Relaxed point defects in In6MoO12 (R-3)

Each is one defect in a periodic cell, named by the atoms that it adds and removes. Nearby atoms may have rearranged, and its site needn't be the most stable one. Unless it was free, the lattice is the bulk crystal's, which may come from another functional.

One interstitial F atom (FIn24Mo4O48, charge +3), loosely relaxed in r2SCAN:
77
Lattice="-4.754 -8.2342 0 4.754 -8.2342 0 0 -5.4895 11.9346" pbc="T T T"
In -1.989 -10.723 0.058
In 1.432 -9.105 0.123
Mo -4.634 -8.363 0.078
In 0.926 -12.984 0.239
O -1.103 -12.705 0.458
O 2.063 -11.054 0.507
O -0.701 -9.185 0.544
O 3.163 -7.71 0.692
O 0.942 -15.122 0.952
O 0.407 -1.426 1.216
O -0.908 -6.775 1.888
O -0.609 -4.012 1.914
O 1.643 -5.732 1.984
O -1.969 -10.782 2.293
O 0.896 -12.704 2.422
O 1.252 -9.213 2.388
In 2.322 -11.173 2.674
In -0.803 -8.948 2.724
In -1.392 -12.712 2.782
Mo -0.048 -5.519 2.97
In 1.333 -14.651 3.142
In 2.543 -7.79 3.141
In -3.816 -10.321 3.211
O -2.707 -8.353 3.443
O -0.812 -14.582 3.533
O 3.682 -9.775 3.511
O 1.042 -4.157 3.942
O -1.576 -5.266 4.025
O 0.625 -6.884 4.1
O 1.652 -11.075 4.779
O -0.678 -9.537 4.888
O -1.035 -12.205 4.99
O 1.17 -14.792 5.363
O -3.758 -10.033 5.398
O 2.794 -7.967 5.404
In 3.606 -9.847 5.677
In -2.459 -8.438 5.651
In -0.82 -14.319 5.81
Mo 0.22 -10.933 5.812
In -3.298 -11.999 5.985
In 2.598 -13.456 6.12
In 0.923 -7.462 6.198
O 3.913 -11.844 6.374
O -1.096 -7.097 6.525
O -2.721 -13.83 6.69
O 0.672 -12.347 6.959
O 0.876 -9.673 7.006
F -1.65 -10.78 7.101
O -0.936 -17.651 7.819
O 1.64 -16.685 7.774
O -0.412 -14.854 7.896
O 2.717 -13.477 8.313
O -3.743 -11.683 8.358
O 0.879 -7.313 8.388
In 3.593 -11.469 8.458
In -1.274 -7.138 8.739
Mo 0.221 -16.478 8.892
In -2.278 -14.337 8.896
In 0.778 -13.061 9.068
O -4.06 -12.842 9.171
In 1.34 -9.171 9.185
In -2.111 -10.663 9.255
O -1.24 -12.604 9.464
O -0.859 -9.076 9.509
O 1.921 -11.117 9.575
O -1.555 -16.215 9.869
O 1.085 -15.134 9.95
O 0.725 -17.777 10.061
O -0.009 -20.533 10.317
O -0.832 -6.7 10.818
O -2.97 -14.162 11.093
O 0.767 -12.743 11.284
O -1.942 -10.792 11.413
O 1.183 -9.242 11.419
In -1.347 -12.771 11.734
In -0.819 -8.912 11.737
In 2.093 -11.252 11.826

One interstitial F atom (FIn24Mo4O48, charge +2, atomic moments summing to 0.9 μB), loosely relaxed in r2SCAN:
77
Lattice="-4.754 -8.2342 0 4.754 -8.2342 0 0 -5.4895 11.9346" pbc="T T T"
Mo 4.685 -8.3 0.027
In -2.268 -10.708 0.178
In 0.882 -13.126 0.293
In 1.308 -9.284 0.293
O -1.132 -12.626 0.537
O -0.887 -9.216 0.545
O 1.979 -11.203 0.578
O 0.981 -15.201 1.048
O -4.131 -9.757 1.06
O 3.193 -8.11 1.14
O 1.574 -5.644 1.907
O -0.643 -4.028 1.945
O -0.939 -6.816 1.956
O -2.017 -10.826 2.443
O 0.814 -12.794 2.465
O 1.092 -9.366 2.473
In -0.946 -8.901 2.702
In -1.363 -12.752 2.754
In 2.242 -11.337 2.824
Mo 0.043 -5.505 2.981
In 1.329 -14.702 3.176
In -3.929 -10.337 3.182
In 2.515 -8.015 3.228
O -0.921 -14.654 3.53
O -2.848 -8.415 3.545
O 3.593 -9.912 3.574
O -1.653 -5.285 3.997
O 0.649 -6.919 4.092
O 0.95 -4.206 4.075
O -0.746 -9.385 4.813
O -0.874 -12.235 4.925
O 1.562 -11.044 4.916
O 1.09 -14.769 5.444
O 2.758 -8.091 5.436
O -3.93 -10.064 5.451
In -0.945 -14.415 5.689
Mo -0.106 -10.753 5.764
In 3.395 -10.039 5.808
In -2.707 -8.456 5.773
In 2.692 -13.542 6.095
In -3.403 -11.951 6.201
In 0.871 -7.514 6.204
O 3.916 -11.959 6.542
O -1.169 -7.224 6.51
O -2.772 -13.89 6.568
O 0.912 -12.217 6.961
O -1.55 -10.837 7.012
O 0.885 -9.66 6.997
O 0.101 -13.193 7.401
F -0.923 -15.249 7.843
O 1.481 -16.616 7.906
O -0.948 -17.881 7.953
O 2.748 -13.639 8.39
O -3.601 -12.09 8.443
O 0.81 -7.332 8.407
In -2.615 -14.046 8.839
In 3.863 -11.791 8.76
In -1.376 -7.339 8.75
Mo 0.023 -16.72 9.105
In 1.324 -9.263 9.131
In -2.082 -10.841 9.161
In 0.96 -13.179 9.426
O 1.95 -11.222 9.516
O -0.876 -9.219 9.501
O -1.11 -12.75 9.571
O -1.633 -16.368 9.981
O 0.827 -15.264 10.036
O 0.67 -18.042 10.097
O -3.178 -13.976 10.919
O 4.066 -12.317 10.89
O -1.002 -6.823 10.885
O -1.976 -10.849 11.382
O 1.122 -9.373 11.362
O 0.885 -12.85 11.522
In 2.218 -11.26 11.74
In -1.438 -12.799 11.801
In -0.869 -8.958 11.76

One interstitial Ag atom (AgIn24Mo4O48, charge +1), loosely relaxed in r2SCAN:
77
Lattice="-4.754 -8.2342 0 4.754 -8.2342 0 0 -5.4895 11.9346" pbc="T T T"
In -2.22 -10.721 0.242
In 1.412 -9.183 0.213
In 0.898 -13.092 0.313
O 2.003 -11.159 0.516
O -0.861 -9.166 0.5
O -1.119 -12.63 0.568
O -4.065 -9.688 1.049
O 3.174 -8.044 1.048
O 0.956 -15.184 1.091
O -0.902 -6.777 1.874
O 1.598 -5.638 1.867
O -0.634 -3.988 1.917
O -1.965 -10.789 2.436
O 1.179 -9.338 2.386
O 0.883 -12.778 2.471
In -1.356 -12.741 2.744
In 2.272 -11.253 2.708
In -0.827 -8.911 2.688
Mo 0.05 -5.503 2.95
In -3.901 -10.309 3.145
In 1.369 -14.701 3.202
In 2.574 -7.957 3.153
O -0.88 -14.628 3.507
O 3.621 -9.859 3.543
O -2.689 -8.407 3.585
O 0.749 -6.9 4.024
O -1.519 -5.388 4.031
O 0.989 -4.154 4.006
O 1.69 -11.268 4.84
O -0.318 -9.463 4.768
O -0.919 -12.194 4.851
O 1.054 -14.512 5.332
O -3.909 -10.039 5.382
O 2.797 -8.052 5.405
In -1.005 -14.232 5.678
In -2.103 -8.914 5.655
In 3.35 -10.032 5.769
Mo 0.184 -11.061 5.892
In 2.665 -13.531 6.127
In -3.432 -11.923 6.15
In 0.872 -7.591 6.128
O -2.866 -13.869 6.493
O 3.883 -11.914 6.53
O -1.166 -7.244 6.502
Ag 0.463 -16.233 6.569
O -1.605 -10.725 6.854
O 1.019 -9.679 6.958
O 0.681 -12.331 7.065
O -0.984 -17.728 7.954
O -0.614 -14.788 7.964
O 1.733 -16.892 8.273
O 2.743 -13.639 8.357
O -3.607 -12.012 8.392
O 0.876 -7.304 8.359
In -2.526 -13.987 8.728
In 3.875 -11.731 8.753
In -1.302 -7.328 8.773
In -2.12 -10.657 9.02
In 0.816 -13.128 9.116
In 1.403 -9.233 9.103
Mo -0.049 -16.546 9.242
O -1.142 -12.549 9.48
O 1.982 -11.195 9.461
O -0.715 -9.224 9.512
O -1.688 -16.178 10.037
O 0.894 -15.2 10.076
O 0.366 -17.949 10.234
O -3.191 -13.825 10.832
O 4.073 -12.287 10.863
O -0.948 -6.824 10.892
O 0.868 -12.812 11.341
O -2.038 -10.797 11.305
O 1.185 -9.368 11.38
In -1.332 -12.729 11.687
In 2.241 -11.287 11.702
In -0.83 -8.96 11.715
Mo -4.729 -13.731 11.911

One interstitial Ag atom (AgIn24Mo4O48, charge +3), loosely relaxed in r2SCAN:
77
Lattice="-4.754 -8.2342 0 4.754 -8.2342 0 0 -5.4895 11.9346" pbc="T T T"
Mo 4.735 -8.228 0.027
In 0.843 -13.016 0.211
In -2.24 -10.684 0.178
In 1.343 -9.233 0.229
O -1.18 -12.607 0.544
O -0.849 -9.209 0.59
O 2.026 -11.15 0.652
O 0.955 -15.145 1.042
O -4.075 -9.653 1.066
O 3.182 -8.102 1.095
O -0.404 -3.935 1.746
O -0.897 -6.826 1.786
O 1.636 -5.764 1.934
O 0.723 -12.742 2.432
O -2.043 -10.821 2.48
O 1.123 -9.335 2.517
Mo -0.08 -5.459 2.579
In -1.406 -12.759 2.782
In -0.875 -8.989 2.837
In 2.127 -11.299 2.903
In 1.282 -14.66 3.141
In -3.909 -10.229 3.171
In 2.545 -7.959 3.193
O -2.732 -8.34 3.543
O -0.9 -14.638 3.597
O 3.598 -9.941 3.554
O -1.711 -5.159 3.665
O 0.534 -6.964 4.045
O 0.937 -4.287 4.05
O -0.979 -12.088 4.9
O 1.679 -11.3 5.085
O -0.553 -9.381 5.066
Ag -0.026 -5.516 5.326
O 1.129 -14.745 5.374
O -3.821 -10.026 5.389
O 2.759 -8.13 5.407
In -0.887 -14.491 5.803
In 3.473 -10.072 5.776
In -2.55 -8.384 5.754
Mo -0.073 -10.991 6.067
In 2.208 -13.203 6.214
In 0.877 -7.917 6.232
In -3.157 -11.764 6.291
O 4.033 -12.101 6.405
O -1.053 -6.932 6.405
O -2.662 -13.777 6.538
O 0.395 -12.528 7.118
O 1.103 -9.848 7.12
O -1.523 -10.665 7.175
O -0.735 -17.923 7.833
O 1.671 -16.482 7.828
O -0.748 -15.14 7.87
O 2.723 -13.49 8.338
O 0.828 -7.347 8.329
O -3.579 -12.066 8.412
In -2.566 -14.037 8.735
In 3.934 -11.683 8.799
In -1.379 -7.198 8.753
Mo 0.01 -16.49 8.951
In 0.869 -13.035 9.243
In 1.315 -9.223 9.211
In -2.209 -10.716 9.281
O -1.149 -12.656 9.507
O 2.01 -11.157 9.514
O -0.874 -9.139 9.484
O 0.726 -17.909 10.021
O -1.568 -16.413 9.972
O 0.927 -15.177 9.997
O -3.155 -13.995 10.854
O 4.142 -12.244 10.885
O -0.993 -6.746 10.856
O 0.866 -12.807 11.425
O -1.972 -10.829 11.445
O 1.112 -9.324 11.379
In -0.91 -8.846 11.629
In -1.416 -12.848 11.651
In 2.231 -11.255 11.69

One interstitial Ag atom (AgIn24Mo4O48, charge -1), loosely relaxed in r2SCAN:
77
Lattice="-4.754 -8.2342 0 4.754 -8.2342 0 0 -5.4895 11.9346" pbc="T T T"
Mo 0.034 -16.405 0.055
In 1.494 -9.197 0.136
In 0.887 -13.011 0.225
In -2.248 -10.766 0.184
O -0.84 -9.222 0.387
O -1.114 -12.65 0.548
O 1.961 -11.164 0.587
O -4.096 -9.706 0.999
O 0.977 -15.117 1.065
O 3.195 -7.938 1.098
O 1.604 -5.506 1.809
O -0.783 -6.797 1.854
O -0.652 -3.88 1.959
O -2.034 -10.89 2.348
O 1.171 -9.314 2.348
O 0.823 -12.771 2.478
In -0.899 -9.101 2.486
In -1.349 -12.779 2.821
In 2.19 -11.266 2.842
Mo 0.075 -5.426 2.863
In 1.323 -14.713 3.212
In -3.943 -10.287 3.155
In 2.554 -7.964 3.224
O -2.795 -8.458 3.332
O -0.827 -14.679 3.553
O 3.562 -9.841 3.558
O 0.985 -6.674 4.032
O -1.604 -5.405 3.973
O 0.92 -4.076 4.009
O -0.384 -9.93 4.564
Ag -0.899 -7.648 4.582
O -1.069 -12.388 4.976
O 1.755 -11.409 5.027
O -3.969 -10.036 5.401
O 1.161 -14.915 5.463
O 2.815 -8.071 5.489
In -0.827 -14.391 5.829
In 3.38 -10.061 5.787
Mo -0.01 -11.023 5.939
In 2.503 -13.369 6.145
In -3.367 -11.958 6.096
In -2.726 -8.585 6.115
In 1.006 -7.517 6.414
O -2.744 -13.871 6.621
O 3.978 -11.954 6.554
O -1.098 -7.031 6.724
O -1.624 -10.615 6.924
O 0.547 -12.594 7.013
O 0.94 -9.694 7.002
O -0.88 -17.766 7.878
O -0.709 -15.047 7.949
O 1.676 -16.726 8.139
O 2.759 -13.501 8.435
O -3.559 -12.015 8.376
O 0.9 -7.275 8.555
In 3.939 -11.654 8.749
In -2.536 -13.908 8.807
In -1.37 -7.198 8.887
Mo -0.089 -16.471 9.038
In 0.862 -13.014 9.125
In -2.263 -10.573 9.142
In 1.29 -9.239 9.177
O -1.111 -12.522 9.492
O 2.015 -11.127 9.467
O -0.826 -9.155 9.541
O 0.895 -15.148 10.006
O 0.588 -17.996 10.076
O -1.645 -16.39 10.066
O 4.09 -12.3 10.827
O -3.14 -13.828 10.882
O 3.658 -15.036 10.979
O 0.9 -12.794 11.358
O -1.965 -10.788 11.406
O 1.113 -9.399 11.392
In -1.296 -12.728 11.691
In 2.279 -11.283 11.687
In -0.864 -8.889 11.775

One interstitial Ag atom (AgIn24Mo4O48, atomic moments summing to 0.9 μB), loosely relaxed in r2SCAN:
77
Lattice="-4.754 -8.2342 0 4.754 -8.2342 0 0 -5.4895 11.9346" pbc="T T T"
In 0.899 -13.069 0.239
In -2.225 -10.688 0.224
In 1.388 -9.18 0.237
O -1.111 -12.622 0.53
O 2.018 -11.144 0.509
O -0.848 -9.156 0.536
O 0.945 -15.177 1.083
O -4.075 -9.696 1.072
O 3.172 -8.08 1.061
O -0.935 -6.792 1.915
O 1.605 -5.624 1.871
O -0.643 -4.015 1.902
O 0.893 -12.789 2.431
O -1.968 -10.797 2.432
O 1.166 -9.354 2.414
In -1.325 -12.746 2.701
In 2.272 -11.262 2.699
In -0.843 -8.9 2.735
Mo 0.044 -5.482 2.965
In 1.399 -14.702 3.188
In -3.884 -10.283 3.168
In 2.57 -7.964 3.159
O -0.872 -14.632 3.502
O 3.622 -9.882 3.556
O -2.712 -8.406 3.631
O 0.748 -6.909 4.007
O -1.524 -5.364 4.043
O 0.95 -4.161 4.02
O -0.943 -12.178 4.817
O 1.645 -11.245 4.824
O -0.387 -9.443 4.808
O 1.063 -14.534 5.327
O -3.897 -10.068 5.391
O 2.768 -8.078 5.388
In -0.971 -14.184 5.658
In 3.291 -10.074 5.777
In -2.162 -8.879 5.781
Mo 0.144 -11.046 5.91
In 0.872 -7.57 6.116
In 2.637 -13.53 6.16
In -3.445 -11.943 6.166
Ag 0.267 -16.313 6.487
O -2.825 -13.877 6.475
O 3.882 -11.932 6.514
O -1.143 -7.201 6.491
O -1.601 -10.762 6.869
O 0.68 -12.357 7.031
O 0.966 -9.681 6.955
O -1.124 -17.784 7.972
O -0.575 -14.752 7.997
O 1.801 -16.87 8.123
O 0.89 -7.295 8.347
O 2.757 -13.616 8.373
O -3.609 -12.065 8.376
In -2.499 -13.996 8.746
In 3.881 -11.669 8.758
In -1.292 -7.316 8.764
In 0.821 -13.114 9.123
In -2.188 -10.623 9.063
In 1.461 -9.222 9.089
Mo 0.016 -16.5 9.218
O -1.143 -12.522 9.496
O 1.954 -11.213 9.488
O -0.701 -9.225 9.502
O 0.536 -18.058 10.08
O -1.654 -16.198 10.055
O 1.01 -15.193 10.082
O -3.149 -13.845 10.87
O 4.075 -12.298 10.874
O -0.884 -6.823 10.876
O 0.857 -12.804 11.371
O -1.989 -10.788 11.356
O 1.193 -9.356 11.381
In -1.325 -12.718 11.715
In 2.217 -11.268 11.7
In -0.813 -8.95 11.707
Mo -4.729 -13.726 11.908

One interstitial Ag atom (AgIn24Mo4O48, charge +2, atomic moments summing to 0.9 μB), loosely relaxed in r2SCAN:
77
Lattice="-4.754 -8.2342 0 4.754 -8.2342 0 0 -5.4895 11.9346" pbc="T T T"
Mo 0 -16.475 0.026
In 0.849 -13.038 0.209
In -2.188 -10.686 0.218
In 1.356 -9.224 0.198
O -1.148 -12.623 0.606
O 1.998 -11.172 0.566
O -0.84 -9.139 0.594
O 0.885 -15.173 1.082
O -4.083 -9.699 1.066
O 3.149 -8.097 1.054
O -1.059 -6.724 1.809
O 1.577 -5.725 1.779
O -0.637 -4.015 1.873
O 1.168 -9.433 2.439
O 0.832 -12.795 2.477
O -1.926 -10.759 2.458
Mo 0.023 -5.538 2.625
In 2.217 -11.305 2.822
In -0.789 -8.902 2.846
In -1.37 -12.704 2.869
In 1.295 -14.7 3.189
In -3.844 -10.271 3.179
In 2.549 -8.014 3.162
O -0.928 -14.648 3.552
O 3.643 -9.93 3.562
O -2.706 -8.359 3.562
O 0.574 -7.129 3.824
O 1.122 -4.201 3.879
O -1.596 -5.242 3.998
O -1.048 -12.263 5.044
O 1.576 -11.253 4.978
O -0.571 -9.476 5.003
O 1.09 -14.786 5.41
O -3.846 -10.024 5.407
O 2.735 -8.121 5.399
Ag 0.025 -5.458 5.361
In -0.935 -14.455 5.775
In 3.475 -10.021 5.78
In -2.556 -8.443 5.786
Mo 0.027 -10.969 6.058
In 2.267 -13.287 6.231
In -3.086 -11.77 6.207
In 0.844 -7.87 6.193
O -2.874 -13.892 6.465
O 3.852 -11.911 6.53
O -1.106 -7.099 6.487
O 0.487 -12.467 7.138
O -1.532 -10.614 7.128
O 1.074 -9.811 7.129
O -0.832 -17.796 7.872
O 1.588 -16.478 7.873
O -0.795 -15.043 7.866
O -3.568 -12.07 8.345
O 2.734 -13.536 8.376
O 0.839 -7.34 8.356
In 3.929 -11.668 8.74
In -2.578 -14.03 8.757
In -1.361 -7.234 8.758
Mo -0.007 -16.459 8.948
In 0.868 -13.028 9.227
In -2.212 -10.698 9.221
In 1.347 -9.188 9.237
O -1.154 -12.63 9.483
O 2.018 -11.135 9.487
O -0.858 -9.151 9.508
O 0.691 -17.902 10.005
O -1.598 -16.343 10.027
O 0.882 -15.135 10.016
O -3.164 -13.929 10.866
O 4.154 -12.236 10.855
O -0.976 -6.762 10.867
O 0.869 -12.771 11.406
O -1.994 -10.835 11.409
O 1.133 -9.338 11.428
In -1.371 -12.81 11.64
In 2.295 -11.26 11.641
In -0.884 -8.881 11.679

One interstitial N atom (In24Mo4NO48, charge -3), loosely relaxed in r2SCAN:
77
Lattice="-4.754 -8.2342 0 4.754 -8.2342 0 0 -5.4895 11.9346" pbc="T T T"
Mo -0.023 -16.399 0.119
In 0.882 -13.024 0.139
In -2.308 -10.597 0.13
In 1.388 -9.134 0.143
O -1.099 -12.562 0.552
O 1.92 -11.086 0.583
O -0.823 -9.203 0.579
O 3.276 -7.662 1.126
O -3.542 -7.203 1.106
O 0.289 -1.534 1.07
O -0.842 -6.804 1.996
O 1.634 -5.514 2.035
O -0.757 -4.009 2.017
O 1.071 -13.026 2.26
O -2.313 -10.822 2.261
O 1.256 -8.994 2.286
In -1.242 -12.603 2.775
In 2.05 -11.19 2.8
In -0.818 -9.087 2.776
Mo -0.026 -5.458 3.085
In -4.04 -10.275 3.249
In 1.419 -14.775 3.278
In 2.576 -7.772 3.289
O 0.011 -10.986 3.442
O -0.778 -14.507 3.614
O 3.479 -9.814 3.595
O -2.696 -8.485 3.587
O -1.59 -5.457 4.147
O 0.755 -4.075 4.138
O 0.785 -6.781 4.16
O -1.312 -12.211 5.076
O 1.756 -11.371 5.091
N -0.459 -9.235 5.116
O 1.137 -14.894 5.477
O -3.981 -9.957 5.466
O 2.841 -7.97 5.482
Mo -0.032 -10.873 5.603
In -0.828 -14.271 5.915
In 3.323 -9.978 5.895
In -2.504 -8.536 5.908
In 2.466 -13.366 6.234
In -3.355 -11.882 6.21
In 0.866 -7.57 6.24
O -2.816 -13.875 6.631
O 3.945 -11.916 6.611
O -1.139 -7.025 6.63
O 0.495 -12.632 7.019
O -1.68 -10.583 7.017
O 1.23 -9.708 7.032
O -0.786 -17.806 7.95
O 1.601 -16.455 7.977
O -0.801 -15.065 7.973
O 2.764 -13.479 8.5
O -3.583 -12.055 8.483
O 0.829 -7.297 8.497
In -2.595 -13.972 8.83
In 3.922 -11.647 8.802
In -1.347 -7.188 8.827
Mo -0.012 -16.432 8.989
In 0.832 -12.945 9.135
In -2.155 -10.657 9.141
In 1.316 -9.237 9.143
O -1.161 -12.596 9.584
O 2.039 -11.123 9.616
O -0.854 -9.111 9.585
O 0.793 -17.86 10.037
O 0.813 -15.046 10.042
O -1.596 -16.462 10.056
O -0.421 -20.407 10.903
O 3.599 -14.901 10.949
O -3.095 -14.119 10.954
O 0.857 -12.706 11.431
O -1.945 -10.803 11.438
O 1.084 -9.321 11.429
In -1.373 -12.761 11.837
In 2.182 -11.182 11.875
In -0.888 -8.838 11.856

One interstitial N atom (In24Mo4NO48, charge -1), loosely relaxed in r2SCAN:
77
Lattice="-4.754 -8.2342 0 4.754 -8.2342 0 0 -5.4895 11.9346" pbc="T T T"
In 0.879 -12.99 0.202
In -2.166 -10.698 0.162
In 1.436 -9.188 0.183
O 2.007 -11.142 0.538
O -0.834 -9.157 0.533
O -1.117 -12.638 0.558
O -4.038 -9.664 1.006
O 0.903 -15.103 1.063
O 3.177 -8.037 1.078
O -0.956 -6.735 1.884
O 1.58 -5.65 1.891
O -0.592 -3.904 1.954
O 0.852 -12.733 2.435
O -1.996 -10.823 2.399
O 1.148 -9.326 2.412
In -0.864 -8.927 2.732
In -1.35 -12.746 2.795
In 2.251 -11.249 2.791
Mo 0.038 -5.501 2.988
In -3.93 -10.349 3.077
In 1.353 -14.637 3.159
In 2.556 -7.954 3.179
O -2.789 -8.37 3.414
O -0.866 -14.649 3.525
O 3.624 -9.827 3.529
O 0.62 -6.977 4.022
O -1.592 -5.266 4.007
O 0.989 -4.257 4.033
O -0.715 -9.53 4.824
O -0.917 -12.293 4.894
O 1.615 -11.041 4.892
O 1.15 -14.761 5.335
O -3.869 -10.092 5.271
O 2.757 -8.043 5.41
In -2.538 -8.492 5.566
In -0.857 -14.388 5.8
In 3.457 -9.962 5.794
Mo 0.02 -10.955 5.946
In 2.583 -13.44 6.156
In -3.368 -11.928 6.163
In 0.844 -7.512 6.161
O -2.812 -13.88 6.466
O 3.939 -11.895 6.498
O -1.184 -7.159 6.497
O 0.754 -12.378 6.981
O -1.592 -10.887 6.997
O 0.772 -9.601 6.993
N 1.009 -16.699 7.45
O -1.327 -17.737 7.946
O -0.672 -14.786 7.923
O 2.796 -13.562 8.375
O -3.603 -12.047 8.41
O -2.718 -8.663 8.365
O 0.874 -7.251 8.364
In -2.493 -13.986 8.748
In 3.884 -11.607 8.74
In -1.181 -7.203 8.842
Mo 0.015 -16.463 9.016
In 0.852 -13.077 9.086
In -2.126 -10.674 9.145
In 1.478 -9.205 9.092
O -1.104 -12.55 9.531
O 1.947 -11.206 9.512
O -0.659 -9.203 9.58
O 0.46 -18.009 10.012
O -1.675 -16.127 9.962
O 0.973 -15.16 9.993
O 4.06 -12.298 10.844
O -3.172 -13.786 10.856
O -0.973 -6.797 10.94
O 0.876 -12.808 11.386
O -2.002 -10.782 11.382
O 1.217 -9.354 11.415
In -1.297 -12.722 11.715
In 2.226 -11.271 11.712
In -0.79 -8.912 11.753
Mo -4.717 -13.663 11.931

One interstitial N atom (In24Mo4NO48, charge +1), loosely relaxed in r2SCAN:
77
Lattice="-4.754 -8.2342 0 4.754 -8.2342 0 0 -5.4895 11.9346" pbc="T T T"
Mo -4.725 -8.249 0.044
In 1.379 -9.152 0.226
In 0.878 -13.106 0.251
In -2.175 -10.692 0.273
O 1.958 -11.142 0.488
O -0.833 -9.131 0.541
O -1.098 -12.596 0.584
O 3.122 -8.035 1.039
O 0.928 -15.199 1.119
O -4.084 -9.68 1.095
O -0.993 -6.751 1.893
O -0.718 -4.058 1.878
O 1.617 -5.619 1.976
O 0.896 -12.795 2.446
O 1.137 -9.335 2.426
O -1.959 -10.76 2.462
In 2.195 -11.225 2.743
In -1.312 -12.717 2.79
In -0.842 -8.813 2.791
Mo -0.033 -5.433 2.983
In 2.512 -7.89 3.143
In 1.385 -14.688 3.228
In -3.846 -10.223 3.224
O -0.828 -14.65 3.513
O 3.629 -9.858 3.462
O -2.725 -8.378 3.637
O 0.596 -6.984 3.974
O 0.844 -4.131 4.045
O -1.577 -5.342 4.095
O -1.013 -12.241 4.878
O 1.615 -11.199 4.905
O -0.567 -9.502 4.886
O 2.67 -8.072 5.343
O -3.947 -10.009 5.442
O 1.104 -14.81 5.464
In 3.355 -10.031 5.63
In -0.894 -14.273 5.674
Mo -0.007 -10.898 5.943
In -2.651 -8.47 5.92
In -3.409 -11.916 6.148
In 0.821 -7.494 6.105
In 2.502 -13.38 6.185
O -2.803 -13.862 6.501
O -1.162 -7.115 6.525
O 3.873 -11.833 6.61
O 0.602 -12.519 6.996
O -1.638 -10.827 6.964
O 0.845 -9.752 7.098
N -0.412 -16.426 7.322
O -1.288 -17.442 7.782
O -0.847 -15.142 7.781
O 1.855 -16.815 8.149
O 2.778 -13.575 8.436
O -3.587 -12.029 8.402
O 0.873 -7.29 8.366
In -2.621 -13.946 8.755
In 3.942 -11.781 8.84
In -1.275 -7.284 8.78
In 0.905 -12.869 9.112
In -2.122 -10.644 9.064
Mo 0.116 -16.474 9.198
In 1.429 -9.139 9.204
O -1.125 -12.656 9.45
O 2.1 -11.073 9.496
O -0.699 -9.211 9.558
O 0.497 -18.044 10.02
O 0.957 -15.098 10.005
O -1.55 -16.229 10.094
O -3.186 -13.841 10.863
O 4.117 -12.223 10.941
O -0.932 -6.796 10.899
O 0.869 -12.738 11.337
O -2.034 -10.816 11.298
O 1.186 -9.324 11.445
In -1.326 -12.731 11.707
In -0.854 -8.934 11.726
In 2.255 -11.26 11.795

One interstitial N atom (In24Mo4NO48, charge +3), loosely relaxed in r2SCAN:
77
Lattice="-4.754 -8.2342 0 4.754 -8.2342 0 0 -5.4895 11.9346" pbc="T T T"
In 1.408 -9.206 0.122
In 0.82 -13.064 0.219
In -2.266 -10.818 0.219
O -0.941 -9.183 0.314
O 1.935 -11.159 0.567
O -1.185 -12.701 0.659
O 3.112 -7.954 0.94
O 0.93 -15.198 1.124
O -4.05 -9.659 1.061
O -0.638 -3.922 1.847
O -0.931 -6.693 1.863
O 1.598 -5.862 2.153
In -1.092 -8.891 2.347
O -2.003 -10.83 2.445
O 1.062 -9.226 2.353
O 0.843 -12.798 2.48
In 2.02 -11.141 2.752
Mo -0.106 -5.288 2.829
In -1.354 -12.773 2.873
In 2.658 -7.948 3.011
In 1.363 -14.697 3.247
In -3.909 -10.215 3.188
O 3.553 -9.911 3.478
O -0.805 -14.682 3.608
O -2.728 -8.411 3.62
O -1.563 -5.331 4.028
O 0.913 -4.202 4.005
N -0.154 -8.068 4.109
O 0.458 -6.98 4.344
O 1.456 -11.077 4.894
O -0.984 -12.242 4.975
O -0.119 -8.915 5.021
O -3.963 -10.036 5.373
O 2.699 -8.098 5.356
O 1.177 -14.826 5.498
In 3.383 -10.019 5.732
In -0.869 -14.508 5.785
In -2.651 -8.544 5.963
In -3.386 -11.937 6.091
In 2.719 -13.58 6.202
Mo 0.107 -11.181 6.151
O -2.756 -13.886 6.526
O 3.879 -11.914 6.478
In 1.004 -7.613 6.525
O -1.101 -7.228 6.652
O -1.58 -10.532 6.776
O 0.631 -12.573 7.089
O 0.976 -9.831 7.148
O -0.921 -17.753 7.851
O -0.688 -15.049 7.911
O 1.629 -16.77 8.035
O -3.58 -11.995 8.293
O 2.804 -13.536 8.405
O 0.926 -7.308 8.586
In -2.509 -13.911 8.718
In 3.918 -11.647 8.745
In -1.423 -7.259 8.848
Mo -0.103 -16.508 9.003
In -2.294 -10.559 9.077
In 0.916 -13.062 9.234
In 1.312 -9.279 9.291
O -1.102 -12.512 9.402
O -0.84 -9.174 9.511
O 2.041 -11.182 9.557
O 0.974 -15.16 9.965
O 0.568 -17.958 10.056
O -1.604 -16.386 10.085
O -3.162 -13.811 10.798
O 4.181 -12.239 10.86
O -0.955 -6.801 10.939
O 0.821 -12.784 11.395
O -2.049 -10.782 11.359
O 1.082 -9.455 11.477
In -1.322 -12.678 11.593
In -0.929 -8.9 11.667
In 2.274 -11.397 11.832
Mo -4.653 -13.69 11.889
